Relaxed structures: Pnnm FeSe2(010) on R32 Ga7Te10(01-12)

9 cells of FeSe2(010) on 1 of Ga7Te10(01-12), with [001] along [01-1-1]; the film is strained by +0.5% and −4.6% in the plane and +0.6% along its normal. The learned potential PET-MAD placed the film on the substrate, for up to three pairs of terminations. DFT then relaxed up to 6 Å on each side of the interface, with the rest of the substrate held and the rest of the film rigid, and the same atoms of each slab alone.

The interface (72 Fe, 56 Ga, 144 Se and 80 Te atoms), relaxed in r2SCAN+rVV10:
352
Lattice="10.2237 0 0 0 14.3833 0 0 0 67.2" pbc="T T F"
Te 0.302 5.993 7.51
Te 7.864 12.611 8.341
Ga 4.647 3.674 8.405
Ga 9.065 10.288 8.621
Te 7.324 8.446 8.733
Te 8.714 2.454 8.752
Te 1.292 10.125 9.008
Te 4.728 0.679 9.112
Ga 9.472 0.109 9.195
Ga 1.19 7.513 9.263
Te 3.774 7.214 9.85
Te 2.015 3.575 9.981
Ga 6.684 1.876 10.328
Te 4.523 11.44 10.482
Te 1.132 13.74 10.788
Ga 6.935 12.198 10.883
Ga 2.994 1.349 10.971
Te 6.25 4.316 11.155
Ga 8.119 8.37 11.194
Ga 3.726 4.992 11.323
Te 10.017 6.6 11.456
Ga 4.259 9.128 11.61
Te 8.829 10.8 12.135
Te 7.218 0.077 12.259
Ga 9.834 0.29 12.8
Te 9.843 2.925 12.851
Te 6.194 7.913 12.967
Te 2.182 9.566 13.244
Te 3.702 1.228 13.475
Ga 1.039 7.192 13.712
Te 3.054 5.436 13.87
Ga 1.985 3.023 14.104
Ga 7.157 10.139 14.094
Te 5.43 11.927 14.716
Te 0.318 13.109 14.716
Ga 8.876 3.023 15.328
Ga 3.703 10.139 15.338
Te 7.806 5.436 15.561
Ga 9.821 7.192 15.719
Te 7.158 1.228 15.957
Te 8.678 9.566 16.187
Te 4.666 7.913 16.465
Te 1.009 2.889 16.585
Ga 1.062 0.242 16.668
Te 3.673 0 17.163
Te 2.024 10.773 17.314
Te 4.481 4.233 17.705
Ga 6.587 9.157 17.799
Ga 6.927 4.984 18.044
Te 0.924 6.572 17.961
Ga 2.798 8.413 18.306
Ga 7.956 1.222 18.392
Ga 3.827 12.176 18.654
Te 9.83 13.764 18.737
Ga 4.167 1.965 18.899
Te 6.273 11.425 18.992
Te 8.73 3.581 19.384
Te 7.081 7.192 19.535
Ga 9.692 7.434 20.029
Te 9.745 10.081 20.113
Te 6.088 0.721 20.233
Te 2.076 2.375 20.51
Te 3.596 8.42 20.741
Ga 0.933 0 20.978
Te 2.948 12.628 21.136
Ga 7.051 2.947 21.36
Ga 1.878 10.214 21.369
Te 5.324 4.735 21.982
Te 0.212 5.918 21.982
Ga 3.597 2.947 22.604
Ga 8.77 10.214 22.594
Te 7.7 12.628 22.827
Ga 9.715 0 22.985
Te 7.052 8.42 23.223
Te 8.572 2.375 23.453
Te 4.56 0.721 23.731
Ga 0.956 7.434 23.934
Te 0.903 10.081 23.851
Te 3.567 7.192 24.428
Te 1.918 3.581 24.58
Te 4.375 11.425 24.971
Ga 6.481 1.965 25.065
Te 0.818 13.764 25.227
Ga 6.821 12.176 25.309
Ga 2.692 1.222 25.572
Ga 7.85 8.413 25.658
Ga 3.721 4.984 25.92
Te 9.724 6.572 26.003
Ga 4.061 9.157 26.165
Te 6.167 4.233 26.258
Te 8.624 10.773 26.65
Te 6.975 0 26.801
Ga 9.586 0.242 27.295
Te 9.639 2.889 27.378
Te 5.982 7.913 27.498
Te 1.97 9.566 27.776
Te 3.49 1.228 28.007
Ga 0.827 7.192 28.244
Te 2.842 5.436 28.402
Ga 1.772 3.023 28.635
Ga 6.945 10.139 28.626
Te 5.218 11.927 29.247
Te 0.106 13.109 29.247
Ga 8.664 3.023 29.86
Ga 3.491 10.139 29.869
Te 7.594 5.436 30.093
Ga 9.609 7.192 30.251
Te 6.946 1.228 30.488
Te 8.466 9.566 30.719
Te 4.452 7.896 30.973
Te 0.769 2.879 31.09
Ga 0.769 0.222 31.247
Te 3.413 14.321 31.498
Te 1.83 10.745 31.864
Te 4.312 4.281 32.151
Ga 6.318 9.211 32.301
Te 0.733 6.471 32.528
Ga 6.742 4.998 32.592
Ga 2.597 8.369 32.824
Ga 7.684 1.359 32.981
Ga 4.066 1.91 33.144
Ga 3.675 12.229 33.098
Te 9.608 13.926 33.47
Te 6.072 11.444 33.553
Ga 9.284 7.866 33.884
Te 6.796 7.234 34.083
Te 8.254 3.64 34.224
Te 1.849 2.559 34.443
Te 9.491 10.255 34.556
Te 5.786 0.699 34.669
Te 3.293 8.402 35.318
Ga 1.038 0.307 35.487
Ga 1.606 10.304 35.618
Te 2.819 12.73 35.647
Ga 6.238 2.951 36.244
Te 3.469 3.875 36.297
Se 8.075 11.038 37.648
Se 8.141 1.203 37.727
Se 8.12 5.87 37.685
Se 1.168 6.122 37.734
Se 4.686 1.105 37.84
Se 1.223 1.272 37.793
Se 4.796 6.123 37.818
Se 4.784 10.764 37.803
Se 1.231 10.781 37.961
Fe 6.403 2.507 38.637
Fe 3.051 2.614 38.552
Fe 9.795 2.502 38.726
Fe 2.984 7.33 38.677
Fe 6.663 7.284 38.746
Fe 9.553 7.284 38.741
Fe 3.023 12.076 38.664
Fe 6.397 12.143 38.746
Fe 9.776 12.122 38.761
Se 1.273 3.984 39.277
Se 4.763 3.964 39.333
Se 4.77 8.723 39.335
Se 8.111 3.882 39.355
Se 1.218 8.655 39.374
Se 8.104 8.883 39.378
Se 1.29 13.493 39.361
Se 4.681 13.538 39.387
Se 8.109 13.575 39.359
Se 6.399 1.54 40.742
Se 2.991 1.575 40.705
Se 2.998 6.335 40.722
Se 3.005 11.107 40.737
Se 9.814 1.54 40.753
Se 6.44 6.328 40.771
Se 9.78 6.32 40.763
Se 6.393 11.171 40.761
Se 9.812 11.164 40.784
Fe 1.304 0.166 41.491
Fe 4.682 0.166 41.515
Fe 8.103 0.179 41.517
Fe 8.108 4.936 41.512
Fe 1.292 4.969 41.478
Fe 4.705 4.959 41.482
Fe 1.275 9.736 41.494
Fe 4.718 9.742 41.499
Fe 8.104 9.773 41.515
Se 2.992 3.561 42.236
Se 3 8.35 42.249
Se 6.4 3.545 42.261
Se 9.823 3.553 42.265
Se 6.413 8.361 42.278
Se 9.797 8.358 42.279
Se 2.992 13.149 42.258
Se 6.396 13.17 42.278
Se 9.815 13.173 42.279
Se 1.292 1.167 43.634
Se 4.7 1.167 43.634
Se 8.108 1.167 43.634
Se 1.292 5.961 43.634
Se 4.7 5.961 43.634
Se 8.108 5.961 43.634
Se 1.292 10.755 43.634
Se 4.7 10.755 43.634
Se 8.108 10.755 43.634
Fe 2.995 2.56 44.391
Fe 6.403 2.56 44.391
Fe 9.811 2.56 44.391
Fe 2.995 7.354 44.391
Fe 6.403 7.354 44.391
Fe 9.811 7.354 44.391
Fe 2.995 12.149 44.391
Fe 6.403 12.149 44.391
Fe 9.811 12.149 44.391
Se 1.291 3.957 45.15
Se 4.699 3.957 45.15
Se 8.106 3.957 45.15
Se 1.291 8.752 45.15
Se 4.699 8.752 45.15
Se 8.106 8.752 45.15
Se 1.291 13.546 45.15
Se 4.699 13.546 45.15
Se 8.106 13.546 45.15
Se 2.994 1.558 46.52
Se 6.402 1.558 46.52
Se 9.81 1.558 46.52
Se 2.994 6.352 46.52
Se 6.402 6.352 46.52
Se 9.81 6.352 46.52
Se 2.994 11.146 46.52
Se 6.402 11.146 46.52
Se 9.81 11.146 46.52
Fe 1.29 0.164 47.281
Fe 4.698 0.164 47.281
Fe 8.106 0.164 47.281
Fe 1.29 4.958 47.281
Fe 4.698 4.958 47.281
Fe 8.106 4.958 47.281
Fe 1.29 9.752 47.281
Fe 4.698 9.752 47.281
Fe 8.106 9.752 47.281
Se 2.995 3.562 48.039
Se 6.403 3.562 48.039
Se 9.811 3.562 48.039
Se 2.995 8.356 48.039
Se 6.403 8.356 48.039
Se 9.811 8.356 48.039
Se 2.995 13.15 48.039
Se 6.403 13.15 48.039
Se 9.811 13.15 48.039
Se 1.292 1.167 49.412
Se 4.7 1.167 49.412
Se 8.108 1.167 49.412
Se 1.292 5.961 49.412
Se 4.7 5.961 49.412
Se 8.108 5.961 49.412
Se 1.292 10.755 49.412
Se 4.7 10.755 49.412
Se 8.108 10.755 49.412
Fe 2.995 2.56 50.169
Fe 6.403 2.56 50.169
Fe 9.811 2.56 50.169
Fe 2.995 7.354 50.169
Fe 6.403 7.354 50.169
Fe 9.811 7.354 50.169
Fe 2.995 12.149 50.169
Fe 6.403 12.149 50.169
Fe 9.811 12.149 50.169
Se 1.291 3.957 50.928
Se 4.699 3.957 50.928
Se 8.106 3.957 50.928
Se 1.291 8.752 50.928
Se 4.699 8.752 50.928
Se 8.106 8.752 50.928
Se 1.291 13.546 50.928
Se 4.699 13.546 50.928
Se 8.106 13.546 50.928
Se 2.994 1.558 52.298
Se 6.402 1.558 52.298
Se 9.81 1.558 52.298
Se 2.994 6.352 52.298
Se 6.402 6.352 52.298
Se 9.81 6.352 52.298
Se 2.994 11.146 52.298
Se 6.402 11.146 52.298
Se 9.81 11.146 52.298
Fe 1.29 0.164 53.06
Fe 4.698 0.164 53.06
Fe 8.106 0.164 53.06
Fe 1.29 4.958 53.06
Fe 4.698 4.958 53.06
Fe 8.106 4.958 53.06
Fe 1.29 9.752 53.06
Fe 4.698 9.752 53.06
Fe 8.106 9.752 53.06
Se 2.995 3.562 53.817
Se 6.403 3.562 53.817
Se 9.811 3.562 53.817
Se 2.995 8.356 53.817
Se 6.403 8.356 53.817
Se 9.811 8.356 53.817
Se 2.995 13.15 53.817
Se 6.403 13.15 53.817
Se 9.811 13.15 53.817
Se 1.29 1.161 55.186
Se 4.698 1.161 55.186
Se 8.106 1.161 55.186
Se 1.29 5.956 55.186
Se 4.698 5.956 55.186
Se 8.106 5.956 55.186
Se 1.29 10.75 55.186
Se 4.698 10.75 55.186
Se 8.106 10.75 55.186
Fe 2.993 2.561 55.94
Fe 6.401 2.561 55.94
Fe 9.809 2.561 55.94
Fe 2.993 7.355 55.94
Fe 6.401 7.355 55.94
Fe 9.809 7.355 55.94
Fe 2.993 12.15 55.94
Fe 6.401 12.15 55.94
Fe 9.809 12.15 55.94
Se 1.288 3.93 56.702
Se 4.696 3.93 56.702
Se 8.104 3.93 56.702
Se 1.288 8.724 56.702
Se 4.696 8.724 56.702
Se 8.104 8.724 56.702
Se 1.288 13.518 56.702
Se 4.696 13.518 56.702
Se 8.104 13.518 56.702
Se 2.991 1.558 58.131
Se 6.399 1.558 58.131
Se 9.807 1.558 58.131
Se 2.991 6.353 58.131
Se 6.399 6.353 58.131
Se 9.807 6.353 58.131
Se 2.991 11.147 58.131
Se 6.399 11.147 58.131
Se 9.807 11.147 58.131
Fe 1.288 0.067 58.707
Fe 4.696 0.067 58.707
Fe 8.104 0.067 58.707
Fe 1.288 4.861 58.707
Fe 4.696 4.861 58.707
Fe 8.104 4.861 58.707
Fe 1.288 9.655 58.707
Fe 4.696 9.655 58.707
Fe 8.104 9.655 58.707
Se 2.989 3.59 59.669
Se 6.397 3.59 59.669
Se 9.805 3.59 59.669
Se 2.989 8.384 59.669
Se 6.397 8.384 59.669
Se 9.805 8.384 59.669
Se 2.989 13.178 59.669
Se 6.397 13.178 59.669
Se 9.805 13.178 59.669

The strained slab of Pnnm FeSe2(010) alone (72 Fe and 144 Se atoms), relaxed in r2SCAN+rVV10:
216
Lattice="10.2237 0 0 0 14.3833 0 0 0 35.84" pbc="T T F"
Se 1.345 1.08 6.899
Se 4.665 1.468 6.899
Se 8.16 5.875 6.899
Se 1.257 6.262 6.899
Se 4.752 10.668 6.899
Se 8.073 11.056 6.9
Se 8.161 1.322 6.989
Se 4.753 6.117 6.989
Se 1.345 10.911 6.989
Fe 2.788 2.508 7.95
Fe 9.603 7.303 7.949
Fe 6.195 12.097 7.949
Fe 10.059 2.436 7.965
Fe 6.42 2.53 7.957
Fe 6.651 7.23 7.965
Fe 3.012 7.324 7.957
Fe 3.244 12.025 7.965
Fe 9.828 12.119 7.957
Se 4.67 3.949 8.551
Se 8.195 3.862 8.594
Se 1.286 4.067 8.577
Se 1.262 8.743 8.551
Se 4.787 8.657 8.594
Se 8.102 8.861 8.577
Se 1.379 13.451 8.594
Se 8.078 13.538 8.551
Se 4.694 13.656 8.577
Se 9.859 1.487 9.983
Se 2.985 1.559 9.983
Se 6.424 1.555 9.969
Se 3.016 6.349 9.969
Se 6.451 6.281 9.983
Se 9.801 6.353 9.983
Se 3.043 11.076 9.983
Se 6.393 11.148 9.983
Se 9.832 11.144 9.969
Fe 1.333 0.128 10.742
Fe 4.709 0.174 10.726
Fe 8.114 0.154 10.727
Fe 4.706 4.949 10.727
Fe 8.149 4.923 10.742
Fe 1.301 4.968 10.726
Fe 1.298 9.743 10.727
Fe 4.741 9.717 10.742
Fe 8.117 9.763 10.726
Se 9.844 3.541 11.502
Se 3.005 3.569 11.501
Se 6.42 3.552 11.496
Se 3.012 8.346 11.496
Se 6.436 8.335 11.502
Se 9.821 8.363 11.501
Se 3.028 13.13 11.502
Se 9.828 13.141 11.496
Se 6.413 13.158 11.501
Se 1.311 1.159 12.866
Se 4.719 1.159 12.866
Se 8.127 1.159 12.866
Se 1.311 5.953 12.866
Se 4.719 5.953 12.866
Se 8.127 5.953 12.866
Se 1.311 10.748 12.866
Se 4.719 10.748 12.866
Se 8.127 10.748 12.866
Fe 3.014 2.552 13.623
Fe 6.422 2.552 13.623
Fe 9.83 2.552 13.623
Fe 3.014 7.347 13.623
Fe 6.422 7.347 13.623
Fe 9.83 7.347 13.623
Fe 3.014 12.141 13.623
Fe 6.422 12.141 13.623
Fe 9.83 12.141 13.623
Se 1.31 3.95 14.382
Se 4.718 3.95 14.382
Se 8.126 3.95 14.382
Se 1.31 8.744 14.382
Se 4.718 8.744 14.382
Se 8.126 8.744 14.382
Se 1.31 13.538 14.382
Se 4.718 13.538 14.382
Se 8.126 13.538 14.382
Se 3.013 1.55 15.752
Se 6.421 1.55 15.752
Se 9.829 1.55 15.752
Se 3.013 6.345 15.752
Se 6.421 6.345 15.752
Se 9.829 6.345 15.752
Se 3.013 11.139 15.752
Se 6.421 11.139 15.752
Se 9.829 11.139 15.752
Fe 1.31 0.156 16.514
Fe 4.718 0.156 16.514
Fe 8.125 0.156 16.514
Fe 1.31 4.95 16.514
Fe 4.718 4.95 16.514
Fe 8.125 4.95 16.514
Fe 1.31 9.745 16.514
Fe 4.718 9.745 16.514
Fe 8.125 9.745 16.514
Se 3.015 3.554 17.271
Se 6.423 3.554 17.271
Se 9.83 3.554 17.271
Se 3.015 8.348 17.271
Se 6.423 8.348 17.271
Se 9.83 8.348 17.271
Se 3.015 13.143 17.271
Se 6.423 13.143 17.271
Se 9.83 13.143 17.271
Se 1.311 1.159 18.645
Se 4.719 1.159 18.645
Se 8.127 1.159 18.645
Se 1.311 5.953 18.645
Se 4.719 5.953 18.645
Se 8.127 5.953 18.645
Se 1.311 10.748 18.645
Se 4.719 10.748 18.645
Se 8.127 10.748 18.645
Fe 3.014 2.552 19.402
Fe 6.422 2.552 19.402
Fe 9.83 2.552 19.402
Fe 3.014 7.347 19.402
Fe 6.422 7.347 19.402
Fe 9.83 7.347 19.402
Fe 3.014 12.141 19.402
Fe 6.422 12.141 19.402
Fe 9.83 12.141 19.402
Se 1.31 3.95 20.16
Se 4.718 3.95 20.16
Se 8.126 3.95 20.16
Se 1.31 8.744 20.16
Se 4.718 8.744 20.16
Se 8.126 8.744 20.16
Se 1.31 13.538 20.16
Se 4.718 13.538 20.16
Se 8.126 13.538 20.16
Se 3.013 1.55 21.53
Se 6.421 1.55 21.53
Se 9.829 1.55 21.53
Se 3.013 6.345 21.53
Se 6.421 6.345 21.53
Se 9.829 6.345 21.53
Se 3.013 11.139 21.53
Se 6.421 11.139 21.53
Se 9.829 11.139 21.53
Fe 1.31 0.156 22.292
Fe 4.718 0.156 22.292
Fe 8.125 0.156 22.292
Fe 1.31 4.95 22.292
Fe 4.718 4.95 22.292
Fe 8.125 4.95 22.292
Fe 1.31 9.745 22.292
Fe 4.718 9.745 22.292
Fe 8.125 9.745 22.292
Se 3.015 3.554 23.049
Se 6.423 3.554 23.049
Se 9.83 3.554 23.049
Se 3.015 8.348 23.049
Se 6.423 8.348 23.049
Se 9.83 8.348 23.049
Se 3.015 13.143 23.049
Se 6.423 13.143 23.049
Se 9.83 13.143 23.049
Se 1.309 1.154 24.418
Se 4.717 1.154 24.418
Se 8.125 1.154 24.418
Se 1.309 5.948 24.418
Se 4.717 5.948 24.418
Se 8.125 5.948 24.418
Se 1.309 10.743 24.418
Se 4.717 10.743 24.418
Se 8.125 10.743 24.418
Fe 3.013 2.553 25.172
Fe 6.42 2.553 25.172
Fe 9.828 2.553 25.172
Fe 3.013 7.348 25.172
Fe 6.42 7.348 25.172
Fe 9.828 7.348 25.172
Fe 3.013 12.142 25.172
Fe 6.42 12.142 25.172
Fe 9.828 12.142 25.172
Se 1.308 3.922 25.934
Se 4.716 3.922 25.934
Se 8.124 3.922 25.934
Se 1.308 8.716 25.934
Se 4.716 8.716 25.934
Se 8.124 8.716 25.934
Se 1.308 13.511 25.934
Se 4.716 13.511 25.934
Se 8.124 13.511 25.934
Se 3.01 1.551 27.363
Se 6.418 1.551 27.363
Se 9.826 1.551 27.363
Se 3.01 6.345 27.363
Se 6.418 6.345 27.363
Se 9.826 6.345 27.363
Se 3.01 11.14 27.363
Se 6.418 11.14 27.363
Se 9.826 11.14 27.363
Fe 1.308 0.059 27.939
Fe 4.715 0.059 27.939
Fe 8.123 0.059 27.939
Fe 1.308 4.853 27.939
Fe 4.715 4.853 27.939
Fe 8.123 4.853 27.939
Fe 1.308 9.648 27.939
Fe 4.715 9.648 27.939
Fe 8.123 9.648 27.939
Se 3.009 3.582 28.901
Se 6.417 3.582 28.901
Se 9.825 3.582 28.901
Se 3.009 8.376 28.901
Se 6.417 8.376 28.901
Se 9.825 8.376 28.901
Se 3.009 13.171 28.901
Se 6.417 13.171 28.901
Se 9.825 13.171 28.901
